Relaxed structures from a DFT study of MoI adsorbed on Mo(110) precovered with 6.2 O per nm²

They can include metastable forms and reference structures, such as a clean host or a free molecule. Learned potentials proposed many of the starting structures, and made any amorphous part.

A slab (IMo65O7), relaxed in rev-vdW-DF2 with the first 32 atoms held:
73
Lattice="10.9074 0 0 -3.6358 10.2836 0 0 0 22.5" pbc="T T F"
Mo 0 0 6
Mo 2.727 0 6
Mo 5.454 0 6
Mo 8.181 0 6
Mo -0.909 2.571 6
Mo 1.818 2.571 6
Mo 4.545 2.571 6
Mo 7.272 2.571 6
Mo -1.818 5.142 6
Mo 0.909 5.142 6
Mo 3.636 5.142 6
Mo 6.363 5.142 6
Mo -2.727 7.713 6
Mo 0 7.713 6
Mo 2.727 7.713 6
Mo 5.454 7.713 6
Mo 0.909 1.285 8.226
Mo 3.636 1.285 8.226
Mo 6.363 1.285 8.226
Mo 9.089 1.285 8.226
Mo 0 3.856 8.226
Mo 2.727 3.856 8.226
Mo 5.454 3.856 8.226
Mo 8.181 3.856 8.226
Mo -0.909 6.427 8.226
Mo 1.818 6.427 8.226
Mo 4.545 6.427 8.226
Mo 7.272 6.427 8.226
Mo -1.818 8.998 8.226
Mo 0.909 8.998 8.226
Mo 3.636 8.998 8.226
Mo 6.363 8.998 8.226
Mo 5.432 0.019 10.41
Mo 1.828 2.555 10.442
Mo 4.552 2.58 10.419
Mo 7.269 2.593 10.388
Mo -0.028 7.692 10.444
Mo 8.154 7.726 10.443
Mo 0.021 0 10.485
Mo 2.728 0.005 10.484
Mo -0.901 2.559 10.452
Mo 0.903 5.127 10.512
Mo 3.639 5.118 10.488
Mo 6.348 5.143 10.499
Mo 9.071 5.141 10.487
Mo 2.717 7.717 10.483
Mo 5.438 7.708 10.5
Mo 4.556 10.282 10.481
Mo 6.354 1.335 12.569
Mo 9.025 1.346 12.585
Mo -1.873 8.983 12.616
Mo 0.834 1.348 12.735
Mo 3.617 1.297 12.663
Mo 0.112 3.844 12.702
Mo 2.813 3.837 12.684
Mo 8.288 3.838 12.674
Mo 5.543 3.884 12.675
Mo 1.819 6.407 12.685
Mo -1.051 6.537 12.693
Mo 7.268 6.469 12.67
Mo 0.9 8.968 12.735
Mo 6.307 8.965 12.729
Mo 3.513 9.074 12.661
Mo 4.385 6.495 12.844
O 10.27 0.401 13.842
O -1.261 4.812 13.836
O 6.924 4.896 13.827
O 1.482 4.777 13.88
O 4.189 4.804 13.893
O 0.435 7.318 13.857
O 4.831 8.131 13.916
Mo 5.263 0.274 14.432
I 2.325 0.31 15.049

A slab (IMo65O7), relaxed in rev-vdW-DF2 with the first 32 atoms held:
73
Lattice="10.9074 0 0 -3.6358 10.2836 0 0 0 22.5" pbc="T T F"
Mo 0 0 6
Mo 2.727 0 6
Mo 5.454 0 6
Mo 8.181 0 6
Mo -0.909 2.571 6
Mo 1.818 2.571 6
Mo 4.545 2.571 6
Mo 7.272 2.571 6
Mo -1.818 5.142 6
Mo 0.909 5.142 6
Mo 3.636 5.142 6
Mo 6.363 5.142 6
Mo -2.727 7.713 6
Mo 0 7.713 6
Mo 2.727 7.713 6
Mo 5.454 7.713 6
Mo 0.909 1.285 8.226
Mo 3.636 1.285 8.226
Mo 6.363 1.285 8.226
Mo 9.089 1.285 8.226
Mo 0 3.856 8.226
Mo 2.727 3.856 8.226
Mo 5.454 3.856 8.226
Mo 8.181 3.856 8.226
Mo -0.909 6.427 8.226
Mo 1.818 6.427 8.226
Mo 4.545 6.427 8.226
Mo 7.272 6.427 8.226
Mo -1.818 8.998 8.226
Mo 0.909 8.998 8.226
Mo 3.636 8.998 8.226
Mo 6.363 8.998 8.226
Mo -0.901 2.559 10.422
Mo 1.819 2.579 10.401
Mo 4.528 2.565 10.43
Mo 7.265 2.564 10.411
Mo 9.066 5.106 10.449
Mo 2.729 0.009 10.474
Mo 5.475 0.015 10.457
Mo 8.188 0.006 10.509
Mo 10.901 0.014 10.485
Mo 0.91 5.129 10.504
Mo 3.638 5.141 10.493
Mo 6.357 5.12 10.482
Mo 0.003 7.726 10.462
Mo 2.724 7.721 10.471
Mo 5.45 7.72 10.471
Mo 8.163 7.71 10.478
Mo 6.3 1.339 12.648
Mo 3.553 1.352 12.585
Mo 0.875 1.303 12.658
Mo 9.014 1.349 12.675
Mo 0.125 3.817 12.675
Mo 2.828 3.832 12.697
Mo 8.284 3.827 12.656
Mo 5.573 3.858 12.662
Mo -0.969 6.402 12.672
Mo 4.442 6.477 12.688
Mo 7.167 6.487 12.694
Mo 3.692 8.94 12.683
Mo -1.805 8.962 12.694
Mo 1.768 6.498 12.761
Mo 0.88 9.013 12.759
Mo 6.418 8.991 12.759
O 7.648 0.31 13.811
O 4.893 0.466 13.812
O -1.247 4.74 13.844
O 4.198 4.846 13.844
O 6.927 4.792 13.84
O 10.398 0.438 13.857
O 1.491 4.813 13.865
Mo -0.312 7.814 14.464
I 7.764 7.998 15.207

A slab (IMo65O7), relaxed in rev-vdW-DF2 with the first 32 atoms held:
73
Lattice="10.9074 0 0 -3.6358 10.2836 0 0 0 22.5" pbc="T T F"
Mo 0 0 6
Mo 2.727 0 6
Mo 5.454 0 6
Mo 8.181 0 6
Mo -0.909 2.571 6
Mo 1.818 2.571 6
Mo 4.545 2.571 6
Mo 7.272 2.571 6
Mo -1.818 5.142 6
Mo 0.909 5.142 6
Mo 3.636 5.142 6
Mo 6.363 5.142 6
Mo -2.727 7.713 6
Mo 0 7.713 6
Mo 2.727 7.713 6
Mo 5.454 7.713 6
Mo 0.909 1.285 8.226
Mo 3.636 1.285 8.226
Mo 6.363 1.285 8.226
Mo 9.089 1.285 8.226
Mo 0 3.856 8.226
Mo 2.727 3.856 8.226
Mo 5.454 3.856 8.226
Mo 8.181 3.856 8.226
Mo -0.909 6.427 8.226
Mo 1.818 6.427 8.226
Mo 4.545 6.427 8.226
Mo 7.272 6.427 8.226
Mo -1.818 8.998 8.226
Mo 0.909 8.998 8.226
Mo 3.636 8.998 8.226
Mo 6.363 8.998 8.226
Mo 7.269 2.572 10.438
Mo 0.903 5.139 10.43
Mo 3.648 5.132 10.434
Mo 6.37 5.141 10.427
Mo 9.082 5.157 10.383
Mo 1.776 10.266 10.442
Mo 2.731 0.016 10.452
Mo 8.184 0.003 10.467
Mo -0.906 2.578 10.494
Mo 1.841 2.567 10.493
Mo 4.535 2.582 10.501
Mo -0.008 7.69 10.469
Mo 2.722 7.703 10.5
Mo 5.455 7.692 10.495
Mo 8.171 7.717 10.498
Mo 7.264 10.278 10.489
Mo 6.323 1.175 12.596
Mo -0.065 3.913 12.599
Mo 8.168 3.957 12.591
Mo -1.801 9.048 12.649
Mo 0.967 1.234 12.684
Mo 2.655 3.922 12.667
Mo 5.445 3.854 12.715
Mo -0.793 6.406 12.663
Mo 1.943 6.418 12.687
Mo 4.652 6.366 12.688
Mo 7.373 6.444 12.683
Mo 0.779 9.045 12.68
Mo 3.669 9.017 12.654
Mo 3.61 1.272 12.797
Mo 8.976 1.375 12.791
Mo 6.243 9.051 12.861
O 1.217 2.977 13.82
O 0.57 7.341 13.85
O 3.311 7.429 13.837
O -2.159 7.468 13.819
O 10.364 0.412 13.886
O 3.993 3.006 13.868
O 5.995 7.37 13.889
Mo 7.458 2.483 14.396
I 5.041 0.261 15.092

A slab (IMo65O7), relaxed in rev-vdW-DF2 with the first 32 atoms held:
73
Lattice="10.9074 0 0 -3.6358 10.2836 0 0 0 22.5" pbc="T T F"
Mo 0 0 6
Mo 2.727 0 6
Mo 5.454 0 6
Mo 8.181 0 6
Mo -0.909 2.571 6
Mo 1.818 2.571 6
Mo 4.545 2.571 6
Mo 7.272 2.571 6
Mo -1.818 5.142 6
Mo 0.909 5.142 6
Mo 3.636 5.142 6
Mo 6.363 5.142 6
Mo -2.727 7.713 6
Mo 0 7.713 6
Mo 2.727 7.713 6
Mo 5.454 7.713 6
Mo 0.909 1.285 8.226
Mo 3.636 1.285 8.226
Mo 6.363 1.285 8.226
Mo 9.089 1.285 8.226
Mo 0 3.856 8.226
Mo 2.727 3.856 8.226
Mo 5.454 3.856 8.226
Mo 8.181 3.856 8.226
Mo -0.909 6.427 8.226
Mo 1.818 6.427 8.226
Mo 4.545 6.427 8.226
Mo 7.272 6.427 8.226
Mo -1.818 8.998 8.226
Mo 0.909 8.998 8.226
Mo 3.636 8.998 8.226
Mo 6.363 8.998 8.226
Mo 7.27 2.586 10.398
Mo 0.902 5.135 10.433
Mo 3.651 5.13 10.438
Mo 6.371 5.138 10.426
Mo -1.826 5.164 10.386
Mo 1.799 10.278 10.426
Mo 2.705 0.003 10.499
Mo 8.162 0.001 10.467
Mo -0.915 2.591 10.458
Mo 1.836 2.56 10.52
Mo 4.548 2.576 10.497
Mo -0.014 7.706 10.473
Mo 2.731 7.701 10.521
Mo 5.441 7.707 10.511
Mo 8.183 7.702 10.493
Mo -3.628 10.274 10.465
Mo 6.404 1.258 12.585
Mo -0.07 3.929 12.6
Mo 8.157 3.888 12.576
Mo -0.829 6.432 12.645
Mo 0.866 9.035 12.602
Mo 9.116 1.255 12.654
Mo 0.819 1.35 12.718
Mo 5.422 3.839 12.726
Mo 2.661 3.907 12.687
Mo 1.941 6.4 12.69
Mo 4.65 6.36 12.697
Mo 7.356 6.425 12.684
Mo 6.285 9.059 12.657
Mo 3.678 1.226 12.755
Mo 3.594 9.008 12.774
Mo -1.879 9.092 12.864
O 1.206 3.026 13.847
O 0.558 7.371 13.809
O 6.004 7.418 13.836
O 2.158 0.416 13.945
O 4.006 2.954 13.878
O 3.31 7.324 13.89
O -2.191 7.418 13.86
Mo 7.58 2.452 14.399
I 2.105 10.251 15.056
